Relaxed structures: Im-3m K(100) on Fm-3m LiF(100)

4 cells of K(100) on 13 of LiF(100), with [010] along [015]; the film is strained by −4.7% and −4.7% in the plane and +9.2% along its normal. The learned potential PET-MAD placed the film on the substrate, for up to three pairs of terminations. DFT then relaxed up to 6 Å on each side of the interface, with the rest of the substrate held and the rest of the film rigid, and the same atoms of each slab alone.

The interface (F117K20Li117), relaxed in r2SCAN+rVV10:
254
Lattice="-8.4139 -5.6093 0 5.6093 -8.4139 0 0 0 44.8" pbc="T T F"
F -1.398 -12.621 7.246
F -4.202 -9.817 7.246
F -1.398 -9.817 7.246
F 1.407 -9.817 7.246
F -7.007 -7.012 7.246
F -4.202 -7.012 7.246
F -1.398 -7.012 7.246
F 1.407 -7.012 7.246
F 4.212 -7.012 7.246
F -4.202 -4.207 7.246
F -1.398 -4.207 7.246
F 1.407 -4.207 7.246
F -1.398 -1.403 7.246
Li -2.803 -11.221 7.328
Li 0.001 -11.221 7.328
Li -5.608 -8.416 7.328
Li -2.803 -8.416 7.328
Li 0.001 -8.416 7.328
Li 2.806 -8.416 7.328
Li -5.608 -5.611 7.328
Li -2.803 -5.611 7.328
Li 0.001 -5.611 7.328
Li 2.806 -5.611 7.328
Li -2.803 -2.807 7.328
Li 0.001 -2.807 7.328
Li 0.002 -0.002 7.328
Li -1.398 -12.619 9.262
F -2.802 -11.219 9.273
F 0.003 -11.219 9.273
Li -4.203 -9.815 9.262
Li -1.398 -9.815 9.262
Li 1.407 -9.815 9.262
F -5.607 -8.415 9.273
F -2.802 -8.415 9.273
F 0.003 -8.415 9.273
F 2.807 -8.415 9.273
Li -7.007 -7.01 9.262
Li -4.203 -7.01 9.262
Li -1.398 -7.01 9.262
Li 1.407 -7.01 9.262
Li 4.211 -7.01 9.262
F -8.411 -5.61 9.273
F -5.607 -5.61 9.273
F -2.802 -5.61 9.273
F 0.003 -5.61 9.273
F 2.807 -5.61 9.273
Li -4.203 -4.205 9.262
Li -1.398 -4.205 9.262
Li 1.407 -4.205 9.262
F -2.802 -2.805 9.273
F 0.003 -2.805 9.273
Li -1.398 -1.401 9.262
F -1.402 -12.621 11.261
Li -2.805 -11.219 11.261
Li 0 -11.219 11.261
F -4.207 -9.816 11.261
F -1.402 -9.816 11.261
F 1.402 -9.816 11.261
Li -5.609 -8.414 11.261
Li -2.805 -8.414 11.261
Li 0 -8.414 11.261
Li 2.805 -8.414 11.261
F -7.012 -7.012 11.261
F -4.207 -7.012 11.261
F -1.402 -7.012 11.261
F 1.402 -7.012 11.261
F 4.207 -7.012 11.261
Li -5.609 -5.609 11.261
Li -2.805 -5.609 11.261
Li 0 -5.609 11.261
Li 2.805 -5.609 11.261
F -4.207 -4.207 11.261
F -1.402 -4.207 11.261
F 1.402 -4.207 11.261
Li -2.805 -2.805 11.261
Li 0 -2.805 11.261
F -1.402 -1.402 11.261
Li 0 0 11.261
Li -1.402 -12.621 13.245
F -2.805 -11.219 13.245
F 0 -11.219 13.245
Li -4.207 -9.816 13.245
Li -1.402 -9.816 13.245
Li 1.402 -9.816 13.245
F -5.609 -8.414 13.245
F -2.805 -8.414 13.245
F 0 -8.414 13.245
F 2.805 -8.414 13.245
Li -7.012 -7.012 13.245
Li -4.207 -7.012 13.245
Li -1.402 -7.012 13.245
Li 1.402 -7.012 13.245
Li 4.207 -7.012 13.245
F -5.609 -5.609 13.245
F -2.805 -5.609 13.245
F 0 -5.609 13.245
F 2.805 -5.609 13.245
Li -4.207 -4.207 13.245
Li -1.402 -4.207 13.245
Li 1.402 -4.207 13.245
F -2.805 -2.805 13.245
F 0 -2.805 13.245
Li -1.402 -1.402 13.245
F 0 0 13.245
F -1.402 -12.621 15.228
Li -2.805 -11.219 15.228
Li 0 -11.219 15.228
F -4.207 -9.816 15.228
F -1.402 -9.816 15.228
F 1.402 -9.816 15.228
Li -5.609 -8.414 15.228
Li -2.805 -8.414 15.228
Li 0 -8.414 15.228
Li 2.805 -8.414 15.228
F -7.012 -7.012 15.228
F -4.207 -7.012 15.228
F -1.402 -7.012 15.228
F 1.402 -7.012 15.228
F 4.207 -7.012 15.228
Li -5.609 -5.609 15.228
Li -2.805 -5.609 15.228
Li 0 -5.609 15.228
Li 2.805 -5.609 15.228
F -4.207 -4.207 15.228
F -1.402 -4.207 15.228
F 1.402 -4.207 15.228
Li -2.805 -2.805 15.228
Li 0 -2.805 15.228
F -1.402 -1.402 15.228
Li 0 0 15.228
Li -1.402 -12.621 17.211
F -2.805 -11.219 17.211
F 0 -11.219 17.211
Li -4.207 -9.816 17.211
Li -1.402 -9.816 17.211
Li 1.402 -9.816 17.211
F -5.609 -8.414 17.211
F -2.805 -8.414 17.211
F 0 -8.414 17.211
F 2.805 -8.414 17.211
Li -7.012 -7.012 17.211
Li -4.207 -7.012 17.211
Li -1.402 -7.012 17.211
Li 1.402 -7.012 17.211
Li 4.207 -7.012 17.211
F -5.609 -5.609 17.211
F -2.805 -5.609 17.211
F 0 -5.609 17.211
F 2.805 -5.609 17.211
Li -4.207 -4.207 17.211
Li -1.402 -4.207 17.211
Li 1.402 -4.207 17.211
F -2.805 -2.805 17.211
F 0 -2.805 17.211
Li -1.402 -1.402 17.211
F 0 0 17.211
F -1.404 -12.617 19.203
Li -2.805 -11.216 19.201
Li -0.001 -11.216 19.202
F -4.206 -9.816 19.2
F -1.4 -9.815 19.206
F 1.401 -9.816 19.205
Li -5.609 -8.413 19.2
Li -2.802 -8.413 19.198
Li 0 -8.414 19.203
Li 2.803 -8.414 19.201
Li 5.607 -8.413 19.201
F -7.013 -7.009 19.198
F -4.206 -7.01 19.2
F -1.401 -7.011 19.204
F 1.401 -7.014 19.204
F 4.207 -7.012 19.203
Li -5.61 -5.606 19.194
Li -2.806 -5.608 19.2
Li 0 -5.61 19.201
Li 2.805 -5.611 19.195
F -4.209 -4.203 19.203
F -1.405 -4.208 19.201
F 1.402 -4.208 19.198
Li -2.807 -2.804 19.201
Li -0.003 -2.805 19.192
F -1.407 -1.402 19.202
Li -1.41 -12.612 21.2
F -2.802 -11.211 21.195
F -0.003 -11.215 21.205
Li -4.206 -9.809 21.196
Li -1.4 -9.815 21.208
Li 1.399 -9.818 21.208
F -5.61 -8.409 21.185
F -2.801 -8.414 21.186
F 0.001 -8.413 21.204
F 2.804 -8.414 21.199
F 5.602 -8.416 21.193
Li -7.013 -7.011 21.188
Li -4.211 -7.01 21.194
Li -1.396 -7.007 21.203
Li 1.399 -7.012 21.204
Li 4.209 -7.015 21.202
F -5.609 -5.603 21.176
F -2.811 -5.602 21.193
F 0.005 -5.613 21.195
F 2.802 -5.613 21.178
Li -4.208 -4.201 21.203
Li -1.408 -4.211 21.198
Li 1.406 -4.208 21.189
F -2.808 -2.807 21.202
F -0.005 -2.803 21.166
Li -1.408 -1.401 21.199
Li -2.83 -8.389 23.118
Li -5.639 -5.624 23.088
Li 2.817 -5.577 23.096
Li 0.02 -2.818 23.064
Li -2.802 -14.007 23.184
F -1.398 -12.62 23.175
Li -2.82 -11.236 23.171
Li 0 -11.213 23.192
F -4.203 -9.812 23.174
F 1.4 -9.813 23.169
Li -5.611 -8.411 23.204
Li 0.01 -8.405 23.18
Li 2.81 -8.435 23.162
F -7.023 -7.016 23.181
F -4.217 -6.994 23.194
F -1.404 -7.017 23.174
F 4.188 -7.009 23.194
Li -2.782 -5.617 23.159
Li -0.015 -5.599 23.194
F -1.397 -4.191 23.192
F 1.4 -4.205 23.173
Li -2.818 -2.804 23.187
F -1.42 -9.802 23.302
F 1.423 -6.995 23.282
F -4.22 -4.23 23.275
F -1.384 -1.421 23.25
K -1.834 -9.423 26.34
K 2.24 -6.64 26.302
K -4.667 -5.093 26.294
K -0.583 -2.333 26.29
K -2.632 -12.885 29.231
K -5.44 -8.662 29.218
K -1.226 -5.853 29.237
K 1.592 -10.072 29.257
K -1.933 -9.363 32.217
K 2.274 -6.559 32.217
K -4.737 -5.156 32.217
K -0.53 -2.352 32.217
K -2.633 -12.874 35.11
K 1.574 -10.07 35.11
K -5.437 -8.668 35.11
K -1.23 -5.863 35.11
K -1.931 -9.365 38.005
K 2.276 -6.56 38.005
K -4.736 -5.158 38.005
K -0.529 -2.353 38.005

The strained slab of Im-3m K(100) alone (K20), relaxed in r2SCAN+rVV10:
20
Lattice="-8.4139 -5.6093 0 5.6093 -8.4139 0 0 0 25.6" pbc="T T F"
K -1.948 -9.355 7.016
K 2.266 -6.533 7.014
K -4.734 -5.148 7.023
K -0.522 -2.329 7.017
K 1.547 -10.044 9.95
K -2.662 -12.851 9.967
K -5.467 -8.647 9.976
K -1.254 -5.841 9.967
K -1.971 -9.344 12.798
K 2.236 -6.54 12.798
K -4.776 -5.137 12.798
K -0.569 -2.333 12.798
K -2.671 -12.855 15.692
K 1.536 -10.051 15.692
K -5.476 -8.648 15.692
K -1.269 -5.844 15.692
K -1.97 -9.345 18.586
K 2.237 -6.541 18.586
K -4.774 -5.139 18.586
K -0.567 -2.334 18.586
